Relaxed surfaces of MnNi5Ge3 (P63/mcm)

Miller indices refer to the conventional cell with roughly a = 7.0 Å, c = 5.1 Å. A slab's termination, or an adsorbate's site, needn't be the most stable one. Unless it was free, the lattice is the bulk crystal's, which may come from another functional.

A (10-10) slab (12 Ge, 4 Mn and 20 Ni atoms, net moment 14 μB), relaxed in RPBE:
36
Lattice="5.2031 0 0 0 7.0754 0 0 0 24.5932" pbc="T T F"
Ge 1.301 2.053 7.005
Ge 3.902 5.023 7.005
Ni 3.902 2.606 7.094
Ni 1.301 4.469 7.094
Ni 0 0 7.414
Ni 2.602 0 7.414
Ge 3.902 1.163 9.089
Mn 0 3.538 9.144
Mn 2.602 3.538 9.144
Ge 1.301 5.913 9.089
Ni 1.301 1.224 9.379
Ni 3.902 5.852 9.379
Ni 3.902 2.317 11.136
Ni 1.301 4.758 11.136
Ni 0 0 11.395
Ni 2.602 0 11.395
Ge 1.301 2.374 11.38
Ge 3.902 4.702 11.38
Ge 3.902 1.164 13.213
Ni 0 3.538 13.199
Ni 2.602 3.538 13.199
Ge 1.301 5.911 13.213
Ni 1.301 1.221 13.457
Ni 3.902 5.855 13.457
Ni 3.902 2.314 15.214
Ni 1.301 4.761 15.214
Mn 0 0 15.449
Mn 2.602 0 15.449
Ge 1.301 2.375 15.504
Ge 3.902 4.7 15.504
Ni 0 3.538 17.179
Ni 2.602 3.538 17.179
Ni 1.301 0.932 17.499
Ni 3.902 6.144 17.499
Ge 3.902 1.485 17.588
Ge 1.301 5.59 17.588

A (10-10) slab with H added as an adsorbate (24 Ge, 1 H, 8 Mn and 40 Ni atoms, net moment 27.1 μB), relaxed in RPBE with the first 36 atoms held:
73
Lattice="5.2031 7.0754 0 -5.2031 7.0754 0 0 0 24.5932" pbc="T T F"
Ge 1.301 2.053 5.755
Ni -1.301 2.606 5.844
Ni 1.301 4.469 5.844
Ge -1.301 5.023 5.755
Ge 1.301 9.128 5.755
Ni -1.301 9.682 5.844
Ni 1.301 11.545 5.844
Ge -1.301 12.098 5.755
Ni 0 0 6.164
Ni -2.602 7.075 6.164
Ni 0 7.075 6.164
Ni 2.602 7.075 6.164
Ge -3.902 5.913 7.839
Ge 1.301 5.913 7.839
Ge -1.301 8.238 7.839
Ge 3.902 8.238 7.839
Mn -2.602 3.538 7.894
Mn 0 3.538 7.894
Mn 2.602 3.538 7.894
Mn 0 10.613 7.894
Ni -1.301 5.852 8.129
Ni 3.902 5.852 8.129
Ni -3.902 8.299 8.129
Ni 1.301 8.299 8.129
Ni -1.301 2.317 9.886
Ni 1.301 4.758 9.886
Ni -1.301 9.392 9.886
Ni 1.301 11.834 9.886
Ni 0 0 10.145
Ge 1.301 2.374 10.13
Ge -1.301 4.702 10.13
Ni -2.602 7.075 10.145
Ni 0 7.075 10.145
Ni 2.602 7.075 10.145
Ge 1.301 9.449 10.13
Ge -1.301 11.777 10.13
Ni -2.6 3.542 11.949
Ni -0.001 10.617 11.949
Ni 0.003 3.53 11.951
Ge -3.902 5.889 11.965
Ge 1.301 5.918 11.963
Ge -1.3 8.242 11.971
Ge 3.901 8.242 11.971
Ni -2.605 10.605 11.951
Ni -1.304 5.851 12.217
Ni 3.906 5.851 12.217
Ni -3.902 8.253 12.162
Ni 1.301 8.313 12.203
Ni -1.298 2.344 13.97
Ni 1.301 4.765 13.975
Ni -1.304 9.42 13.97
Ni 1.301 11.855 13.973
Ge 1.301 2.396 14.142
Mn -0.007 0.026 14.218
Mn -2.594 7.101 14.218
Mn 0.009 7.093 14.167
Mn 2.593 7.093 14.167
Ge -1.27 4.724 14.289
Ge 1.301 9.469 14.267
Ge -1.332 11.799 14.289
Ni -2.601 3.605 15.927
Ni 0 10.681 15.927
Ni 0.037 3.447 15.996
Ni -2.639 10.522 15.996
Ni -3.902 8.142 16.248
Ge 1.301 5.596 16.321
Ge -3.902 5.688 16.31
Ni -1.213 6.171 16.258
Ni 3.814 6.171 16.258
Ni 1.301 7.994 16.26
Ge -1.197 8.566 16.319
Ge 3.799 8.566 16.319
H 1.301 2.675 16.915

A (10-10) slab with S added as an adsorbate (24 Ge, 8 Mn, 40 Ni and 1 S atoms, net moment 27.1 μB), relaxed in RPBE with the first 36 atoms held:
73
Lattice="5.2031 7.0754 0 -5.2031 7.0754 0 0 0 24.5932" pbc="T T F"
Ge 1.301 2.053 5.755
Ni -1.301 2.606 5.844
Ni 1.301 4.469 5.844
Ge -1.301 5.023 5.755
Ge 1.301 9.128 5.755
Ni -1.301 9.682 5.844
Ni 1.301 11.545 5.844
Ge -1.301 12.098 5.755
Ni 0 0 6.164
Ni -2.602 7.075 6.164
Ni 0 7.075 6.164
Ni 2.602 7.075 6.164
Ge -3.902 5.913 7.839
Ge 1.301 5.913 7.839
Ge -1.301 8.238 7.839
Ge 3.902 8.238 7.839
Mn -2.602 3.538 7.894
Mn 0 3.538 7.894
Mn 2.602 3.538 7.894
Mn 0 10.613 7.894
Ni -1.301 5.852 8.129
Ni 3.902 5.852 8.129
Ni -3.902 8.299 8.129
Ni 1.301 8.299 8.129
Ni -1.301 2.317 9.886
Ni 1.301 4.758 9.886
Ni -1.301 9.392 9.886
Ni 1.301 11.834 9.886
Ni 0 0 10.145
Ge 1.301 2.374 10.13
Ge -1.301 4.702 10.13
Ni -2.602 7.075 10.145
Ni 0 7.075 10.145
Ni 2.602 7.075 10.145
Ge 1.301 9.449 10.13
Ge -1.301 11.777 10.13
Ni -0.004 3.521 11.938
Ni 2.606 10.596 11.938
Ni 2.598 3.553 11.962
Ge -3.898 5.899 11.977
Ge 1.297 5.899 11.977
Ge -1.301 8.234 11.961
Ge 3.902 8.259 11.974
Ni 0.003 10.628 11.962
Ni -1.301 5.86 12.186
Ni 3.902 5.874 12.175
Ni -3.884 8.293 12.21
Ni 1.282 8.293 12.21
Ni -1.301 2.337 13.999
Ni 1.238 4.716 13.982
Ni -1.301 9.363 13.96
Ni 1.363 11.792 13.982
Ge -1.301 4.706 14.23
Mn -2.601 7.053 14.216
Mn -0.001 7.053 14.216
Mn 2.605 7.05 14.157
Ge -1.301 11.74 14.196
Mn -0.004 14.126 14.157
Ge 1.278 2.346 14.282
Ge 1.324 9.421 14.282
Ni -2.585 10.574 15.915
Ni -0.017 10.574 15.915
Ni -2.596 3.579 16.066
Ni -0.006 3.579 16.066
Ni 3.902 6.066 16.216
Ge -4.021 5.594 16.301
Ge 1.42 5.594 16.301
Ni -1.301 6.068 16.335
Ni -3.942 7.981 16.252
Ni 1.341 7.981 16.252
Ge -1.301 8.487 16.306
Ge 3.902 8.471 16.268
S -1.301 4.329 17.723

A (10-10) slab (24 Ge, 8 Mn and 40 Ni atoms, net moment 27.3 μB), relaxed in RPBE with the first 36 atoms held:
72
Lattice="5.2031 7.0754 0 -5.2031 7.0754 0 0 0 24.5932" pbc="T T F"
Ge 1.301 2.053 5.755
Ni -1.301 2.606 5.844
Ni 1.301 4.469 5.844
Ge -1.301 5.023 5.755
Ge 1.301 9.128 5.755
Ni -1.301 9.682 5.844
Ni 1.301 11.545 5.844
Ge -1.301 12.098 5.755
Ni 0 0 6.164
Ni -2.602 7.075 6.164
Ni 0 7.075 6.164
Ni 2.602 7.075 6.164
Ge -3.902 5.913 7.839
Ge 1.301 5.913 7.839
Ge -1.301 8.238 7.839
Ge 3.902 8.238 7.839
Mn -2.602 3.538 7.894
Mn 0 3.538 7.894
Mn 2.602 3.538 7.894
Mn 0 10.613 7.894
Ni -1.301 5.852 8.129
Ni 3.902 5.852 8.129
Ni -3.902 8.299 8.129
Ni 1.301 8.299 8.129
Ni -1.301 2.317 9.886
Ni 1.301 4.758 9.886
Ni -1.301 9.392 9.886
Ni 1.301 11.834 9.886
Ni 0 0 10.145
Ge 1.301 2.374 10.13
Ge -1.301 4.702 10.13
Ni -2.602 7.075 10.145
Ni 0 7.075 10.145
Ni 2.602 7.075 10.145
Ge 1.301 9.449 10.13
Ge -1.301 11.777 10.13
Ni 0 3.535 11.948
Ni 2.601 3.539 11.947
Ni 0.001 10.615 11.947
Ni 2.602 10.61 11.948
Ge -3.904 5.912 11.965
Ge 1.302 5.912 11.965
Ge -1.301 8.238 11.961
Ge 3.902 8.239 11.962
Ni -1.301 5.856 12.2
Ni 3.902 5.857 12.198
Ni -3.898 8.296 12.204
Ni 1.297 8.296 12.204
Ni -1.301 2.309 13.967
Ni 1.296 4.758 13.963
Ni -1.301 9.386 13.958
Ni 1.305 11.833 13.963
Ge -1.301 4.695 14.241
Mn -2.606 7.07 14.198
Mn 0.005 7.07 14.198
Mn 2.607 7.071 14.186
Mn 5.198 7.071 14.186
Ge -1.301 11.773 14.244
Ge 1.292 2.371 14.254
Ge 1.309 9.446 14.254
Ni -2.598 3.545 15.934
Ni -0.003 3.545 15.934
Ni -2.599 10.606 15.918
Ni -0.002 10.606 15.918
Ni -1.301 6.123 16.242
Ni 3.902 6.141 16.239
Ni -3.933 7.997 16.237
Ni 1.331 7.997 16.237
Ge -3.906 5.582 16.342
Ge 1.304 5.582 16.342
Ge -1.301 8.545 16.319
Ge 3.902 8.564 16.34
